Relaxed structures: P-3m1 CaMg2Bi2(0001) on F-43m GaAs(111)A

3 cells of CaMg2Bi2(0001) on 4 of GaAs(111)A, with [01-10] along [10-1]; the film is strained by −2.6% and −2.6% in the plane and +1.7% along its normal. The learned potential PET-MAD placed the film on the substrate, for up to three pairs of terminations. DFT then relaxed up to 6 Å on each side of the interface, with the rest of the substrate held and the rest of the film rigid, and the same atoms of each slab alone.

The interface (28 As, 18 Bi, 9 Ca, 28 Ga and 18 Mg atoms), relaxed in r2SCAN+rVV10:
101
Lattice="7.9899 0 0 3.9949 6.9194 0 0 0 57.6" pbc="T T F"
Ga 7.988 0.003 6.573
As 3.997 2.302 7.439
As 7.989 2.205 7.864
As 5.909 5.815 7.853
As 10.079 5.814 7.859
Ga 3.997 0.145 8.521
Ga 2.13 3.381 8.515
Ga 5.86 3.387 8.52
Ga 4.004 6.919 9.081
As 5.996 3.461 11.049
As 9.984 3.462 11.046
As 7.991 6.913 11.048
As 3.994 6.918 11.384
Ga 1.998 1.153 11.937
Ga 5.992 1.153 11.937
Ga 3.995 4.613 11.937
Ga 7.99 4.613 11.937
As 1.998 1.153 14.384
As 5.992 1.153 14.384
As 3.995 4.613 14.384
As 7.99 4.613 14.384
Ga 3.995 2.307 15.199
Ga 7.99 2.307 15.199
Ga 5.992 5.766 15.199
Ga 9.987 5.766 15.199
As 3.995 2.307 17.645
As 7.99 2.307 17.645
As 5.992 5.766 17.645
As 9.987 5.766 17.645
Ga 0 0 18.461
Ga 3.995 0 18.461
Ga 1.998 3.46 18.461
Ga 5.992 3.46 18.461
As 0 0 20.907
As 3.995 0 20.907
As 1.998 3.46 20.907
As 5.992 3.46 20.907
Ga 1.998 1.153 21.723
Ga 5.992 1.153 21.723
Ga 3.995 4.613 21.723
Ga 7.99 4.613 21.723
As 2.019 1.065 24.166
As 6.053 1.219 24.166
As 3.913 4.637 24.163
As 7.999 4.61 24.173
Ga 3.99 2.31 24.871
Ga 8.103 2.319 25.017
Ga 5.956 5.653 25.015
Ga 9.924 5.859 25.02
As 3.98 2.31 27.377
As 8.249 2.167 27.456
As 5.753 5.589 27.457
As 9.987 6.06 27.459
Ga 6.19 3.245 28.081
Ga 10.049 3.738 28.092
Ga 7.721 6.845 28.065
Mg 4.004 6.916 29.051
Mg 3.979 2.312 30.124
Mg 7.97 4.619 30.122
Bi 2.556 0.015 30.843
Bi 6.684 2.218 30.835
Bi 10.692 4.691 30.846
Ca 5.249 0.007 32.763
Ca 9.338 2.353 32.763
Ca 5.339 4.558 32.758
Bi 7.974 4.611 34.647
Bi 11.968 6.916 34.583
Bi 3.979 2.305 34.656
Mg 6.643 2.302 35.673
Mg 10.638 4.608 35.673
Mg 6.643 6.915 35.673
Mg 3.979 2.299 37.61
Mg 7.974 4.606 37.61
Mg 11.969 6.912 37.61
Bi 6.643 2.301 38.651
Bi 10.638 4.607 38.651
Bi 6.643 6.914 38.651
Ca 9.306 2.301 40.53
Ca 5.311 4.608 40.53
Ca 9.306 6.914 40.53
Bi 3.98 2.302 42.408
Bi 7.975 4.608 42.408
Bi 11.97 6.915 42.408
Mg 6.643 2.302 43.45
Mg 10.638 4.608 43.45
Mg 6.643 6.915 43.45
Mg 3.979 2.299 45.387
Mg 7.974 4.606 45.387
Mg 11.969 6.912 45.387
Bi 6.643 2.301 46.428
Bi 10.638 4.607 46.428
Bi 6.643 6.914 46.428
Ca 9.309 2.302 48.318
Ca 5.315 4.609 48.318
Ca 9.309 6.915 48.318
Bi 3.979 2.302 50.307
Bi 7.974 4.609 50.307
Bi 11.969 6.915 50.307
Mg 6.64 2.304 51.043
Mg 10.635 4.611 51.043
Mg 6.64 6.917 51.043

The strained slab of P-3m1 CaMg2Bi2(0001) alone (18 Bi, 9 Ca and 18 Mg atoms), relaxed in r2SCAN+rVV10:
45
Lattice="7.9899 0 0 3.9949 6.9194 0 0 0 34.56" pbc="T T F"
Mg 3.972 2.298 6.765
Mg 7.967 4.604 6.766
Mg 11.961 6.911 6.766
Bi 6.637 2.297 7.501
Bi 10.632 4.602 7.501
Bi 6.638 6.909 7.5
Ca 9.302 2.293 9.491
Ca 5.307 4.602 9.491
Ca 9.303 6.907 9.491
Bi 3.975 2.299 11.381
Bi 7.97 4.605 11.381
Bi 11.965 6.912 11.382
Mg 6.638 2.301 12.425
Mg 10.633 4.607 12.425
Mg 6.638 6.914 12.425
Mg 3.974 2.298 14.362
Mg 7.969 4.604 14.362
Mg 11.964 6.911 14.362
Bi 6.638 2.299 15.403
Bi 10.633 4.606 15.403
Bi 6.638 6.912 15.403
Ca 9.301 2.3 17.281
Ca 5.306 4.607 17.281
Ca 9.301 6.913 17.281
Bi 3.975 2.3 19.159
Bi 7.97 4.607 19.159
Bi 11.965 6.913 19.159
Mg 6.638 2.301 20.202
Mg 10.633 4.607 20.202
Mg 6.638 6.914 20.202
Mg 3.974 2.298 22.139
Mg 7.969 4.604 22.139
Mg 11.964 6.911 22.139
Bi 6.638 2.299 23.18
Bi 10.633 4.606 23.18
Bi 6.638 6.912 23.18
Ca 9.304 2.301 25.069
Ca 5.31 4.607 25.069
Ca 9.304 6.914 25.069
Bi 3.974 2.301 27.059
Bi 7.969 4.607 27.059
Bi 11.964 6.914 27.059
Mg 6.635 2.303 27.795
Mg 10.63 4.609 27.795
Mg 6.635 6.916 27.795

The interface (28 As, 18 Bi, 9 Ca, 28 Ga and 18 Mg atoms), relaxed in r2SCAN+rVV10:
101
Lattice="7.9899 0 0 3.9949 6.9194 0 0 0 57.6" pbc="T T F"
As 4.051 2.331 6.549
As 5.997 5.704 6.546
As 7.944 2.33 6.551
Ga 0.418 0.232 7.648
Ga 3.59 0.231 7.645
Ga 2.004 2.982 7.645
Ga 5.997 3.459 7.627
As 5.994 3.458 10.08
As 9.989 3.481 10.055
As 8.008 6.909 10.058
As 11.969 6.908 10.057
Ga 1.998 1.155 10.882
Ga 5.993 1.17 10.878
Ga 4.011 4.605 10.879
Ga 7.975 4.605 10.878
As 1.998 1.153 13.336
As 5.992 1.153 13.336
As 3.995 4.613 13.336
As 7.99 4.613 13.336
Ga 3.995 2.307 14.152
Ga 7.99 2.307 14.152
Ga 5.992 5.766 14.152
Ga 9.987 5.766 14.152
As 3.995 2.307 16.598
As 7.99 2.307 16.598
As 5.992 5.766 16.598
As 9.987 5.766 16.598
Ga 0 0 17.413
Ga 3.995 0 17.413
Ga 1.998 3.46 17.413
Ga 5.992 3.46 17.413
As 0 0 19.86
As 3.995 0 19.86
As 1.998 3.46 19.86
As 5.992 3.46 19.86
Ga 1.998 1.153 20.675
Ga 5.992 1.153 20.675
Ga 3.995 4.613 20.675
Ga 7.99 4.613 20.675
As 1.998 1.153 23.122
As 5.992 1.153 23.122
As 3.995 4.613 23.122
As 7.99 4.613 23.122
Ga 7.996 2.316 23.918
Ga 5.998 5.76 23.909
Ga 9.987 5.763 23.944
Ga 3.99 2.315 23.96
As 6.066 5.704 26.344
As 3.928 2.301 26.431
As 7.959 2.332 26.354
As 9.971 5.779 26.418
Ga 4.099 6.909 27.029
Ga 5.919 3.446 27.261
Ga 9.926 3.47 27.333
Ga 3.954 0.006 27.36
As 0.321 0.488 29.417
Mg 9.808 6.43 29.41
Mg 2.914 0.958 29.701
Mg 6.835 2.986 29.767
Bi 9.632 3.699 30.232
Bi 5.314 5.359 30.825
Bi 5.134 1.373 31.444
Ca 8.005 1.049 32.62
Ca 7.899 5.78 32.802
Ca 3.656 3.577 32.923
Bi 6.516 3.489 34.634
Bi 2.497 1.186 34.691
Bi 10.497 5.856 34.707
Mg 5.171 1.204 35.721
Mg 9.166 3.51 35.721
Mg 5.172 5.817 35.721
Mg 2.507 1.201 37.658
Mg 6.502 3.508 37.658
Mg 10.497 5.814 37.658
Bi 5.171 1.203 38.699
Bi 9.166 3.509 38.699
Bi 5.171 5.816 38.699
Ca 7.834 1.203 40.578
Ca 3.839 3.51 40.578
Ca 7.834 5.816 40.578
Bi 2.508 1.204 42.455
Bi 6.503 3.51 42.455
Bi 10.498 5.817 42.455
Mg 5.171 1.204 43.498
Mg 9.166 3.51 43.498
Mg 5.172 5.817 43.498
Mg 2.507 1.201 45.435
Mg 6.502 3.508 45.435
Mg 10.497 5.814 45.435
Bi 5.171 1.203 46.476
Bi 9.166 3.509 46.476
Bi 5.171 5.816 46.476
Ca 7.838 1.204 48.366
Ca 3.843 3.511 48.366
Ca 7.838 5.817 48.366
Bi 2.507 1.204 50.355
Bi 6.502 3.511 50.355
Bi 10.497 5.817 50.355
Mg 5.168 1.206 51.091
Mg 9.163 3.513 51.091
Mg 5.168 5.819 51.091
